Relaxed structures: Cmcm Gd3NbO7(100) on Fd-3m Si(110)

1 cell of Gd3NbO7(100) on 4 of Si(110), with [001] along [1-10]; the film is strained by +3.0% and +2.2% in the plane and −0.5% along its normal. The learned potential PET-MAD placed the film on the substrate, for up to three pairs of terminations. DFT then relaxed up to 6 Å on each side of the interface, with the rest of the substrate held and the rest of the film rigid, and the same atoms of each slab alone.

The strained slab of Cmcm Gd3NbO7(100) alone (30 Gd, 10 Nb and 70 O atoms), relaxed in r2SCAN+rVV10:
110
Lattice="7.6806 0 0 0 10.862 0 0 0 32" pbc="T T F"
O 0.947 9.233 6.869
Gd 7.32 6.938 7.053
O 5.328 7.851 7.084
Gd 0.273 0.459 7.352
O 6.052 10.524 7.657
O 1.751 6.921 8.039
O 6.927 5.245 8.278
O 3.319 2.111 8.434
O 7.389 2.268 8.529
Nb 1.637 8.711 8.589
Nb 5.363 8.995 8.559
O 3.419 9.46 8.641
O 7.238 8.209 8.832
Gd 5.301 3.589 8.909
O 3.539 4.789 8.907
Gd 1.695 3.543 8.966
O 1.059 10.637 9.261
Gd 3.36 0.613 10.067
O 5.094 7.654 10.091
O 5.423 10.324 10.218
Gd 3.232 6.349 10.386
Gd 7.228 6.468 10.364
O 1.586 7.968 10.425
Gd 7.129 0.972 10.54
O 1.729 2.205 10.79
O 5.036 2.207 10.789
O 1.229 4.892 10.783
O 5.732 4.789 10.918
Gd 5.242 8.949 12.059
O 3.307 10.353 12.203
O 7.363 10.456 12.206
O 7.218 2.764 12.286
Nb 1.385 3.464 12.325
Nb 5.205 3.534 12.279
O 3.382 4.144 12.294
O 3.473 7.438 12.318
O 7.116 7.56 12.316
Gd 1.473 8.914 12.529
O 1.762 2.09 13.602
O 1.18 4.889 13.608
O 5.115 2.152 13.766
O 5.489 4.816 13.787
Gd 7.267 0.934 14
Gd 3.327 6.055 14.007
Gd 3.424 0.616 14.227
Gd 7.167 6.355 14.23
O 1.652 7.591 14.447
O 1.275 10.257 14.466
O 5.019 7.517 14.628
O 5.602 10.326 14.636
Gd 5.282 3.457 15.709
Nb 5.208 8.944 15.922
O 3.407 1.941 15.962
O 7.219 2.133 15.964
O 3.377 4.841 15.965
O 7.252 5.034 15.966
O 7.215 8.207 15.967
Nb 1.366 8.901 16.004
O 3.375 9.629 15.959
Gd 1.442 3.512 16.213
O 1.762 7.521 17.299
O 1.18 10.32 17.305
O 5.115 7.583 17.462
O 5.489 10.246 17.483
Gd 3.327 0.624 17.703
Gd 7.267 6.365 17.696
Gd 7.167 0.924 17.927
Gd 3.424 6.047 17.923
O 1.652 2.16 18.143
O 1.275 4.826 18.163
O 5.019 2.086 18.324
O 5.602 4.895 18.332
Gd 5.282 8.888 19.405
Nb 5.208 3.513 19.618
O 7.215 2.776 19.663
Nb 1.366 3.47 19.701
O 3.375 4.198 19.655
O 3.407 7.372 19.658
O 7.219 7.564 19.66
O 3.377 10.272 19.661
O 7.252 10.464 19.663
Gd 1.442 8.943 19.909
O 1.94 2.216 21.026
O 1.205 4.798 21.145
O 5.602 4.819 21.112
O 5.051 2.118 21.184
Gd 3.278 6.038 21.358
Gd 7.052 0.663 21.521
O 5.435 9.896 21.524
Gd 3.397 0.522 21.577
O 1.589 7.54 21.7
Gd 7.228 6.403 21.833
O 1.254 10.231 21.831
O 4.868 7.225 22.601
Gd 5.596 3.522 22.917
O 7.375 2.238 22.976
Gd 1.476 3.38 23.013
O 3.39 9.658 23.107
O 3.543 4.723 23.335
O 7.247 8.38 23.252
O 7.198 4.923 23.435
Nb 1.495 8.878 23.382
Nb 5.461 9.14 23.355
O 3.018 1.74 23.657
O 5.553 0.039 23.979
O 2.182 7.354 24.278
Gd 4.066 6.538 24.491
Gd 3.441 0.087 24.841
O 1.469 10.04 24.835
O 4.795 8.517 25.049
